Relaxed point defects in ZnOSCa (P63mc)

Each is one defect in a periodic cell, named by the atoms that it adds and removes. Nearby atoms may have rearranged, and its site needn't be the most stable one. Unless it was free, the lattice is the bulk crystal's, which may come from another functional.

One O vacancy (Ca18O17S18Zn18), relaxed in r2SCAN:
71
Lattice="-11.2496 0 0 5.6248 -9.7424 0 0 0 11.3341" pbc="T T T"
S -5.625 -7.609 0.035
S -1.877 -7.578 0.039
S 1.877 -7.578 0.039
S -7.501 -4.331 0.019
S -3.749 -4.331 0.019
S 0 -4.328 0.039
S -9.402 -1.067 0.035
S -5.625 -1.081 0.019
S -1.848 -1.067 0.035
Zn -7.47 -6.503 0.932
Zn -3.779 -6.503 0.932
Zn 0 -6.495 0.942
Zn -9.367 -3.218 0.932
Zn -5.625 -3.247 0.939
Zn -1.882 -3.218 0.932
Zn -7.522 -0.021 0.932
Zn -3.728 -0.021 0.932
Zn 0 0 1.421
O -7.493 -6.476 2.84
O -3.756 -6.476 2.84
O 0 -6.495 2.843
O -9.355 -3.251 2.84
O -1.895 -3.251 2.84
O -5.625 -3.247 2.842
O -7.487 -0.015 2.84
O -3.763 -0.015 2.84
Ca -1.877 -7.578 3.511
Ca 1.877 -7.578 3.511
Ca -7.496 -4.328 3.543
Ca -3.753 -4.328 3.543
Ca 0 -4.328 3.511
Ca -5.625 -1.086 3.543
Ca -5.625 -7.454 3.569
Ca -9.267 -1.144 3.569
Ca -1.982 -1.144 3.569
S -3.761 -8.666 5.635
S 3.761 -8.666 5.635
S 0 -2.152 5.635
S 0 -8.66 5.682
S -5.625 -5.412 5.694
S -1.875 -5.412 5.682
S 1.875 -5.412 5.682
S -7.499 -2.165 5.694
S -3.75 -2.165 5.694
Zn -1.883 -9.728 6.616
Zn 1.883 -9.728 6.616
Zn -3.742 -6.509 6.616
Zn 0 -6.495 6.613
Zn 3.742 -6.509 6.616
Zn -5.625 -3.247 6.63
Zn -1.859 -3.248 6.616
Zn 1.859 -3.248 6.616
Zn 0 0 6.607
O -1.887 -9.733 8.508
O 1.887 -9.733 8.508
O -3.748 -6.51 8.508
O 0 -6.495 8.511
O 3.748 -6.51 8.508
O -5.625 -3.247 8.52
O -1.861 -3.242 8.508
O 1.861 -3.242 8.508
O 0 0 8.495
Ca 0 -8.66 9.214
Ca -5.625 -5.425 9.227
Ca -1.875 -5.412 9.214
Ca 1.875 -5.412 9.214
Ca -7.511 -2.159 9.227
Ca -3.739 -2.159 9.227
Ca -3.766 -8.669 9.262
Ca 3.766 -8.669 9.262
Ca 0 -2.146 9.262
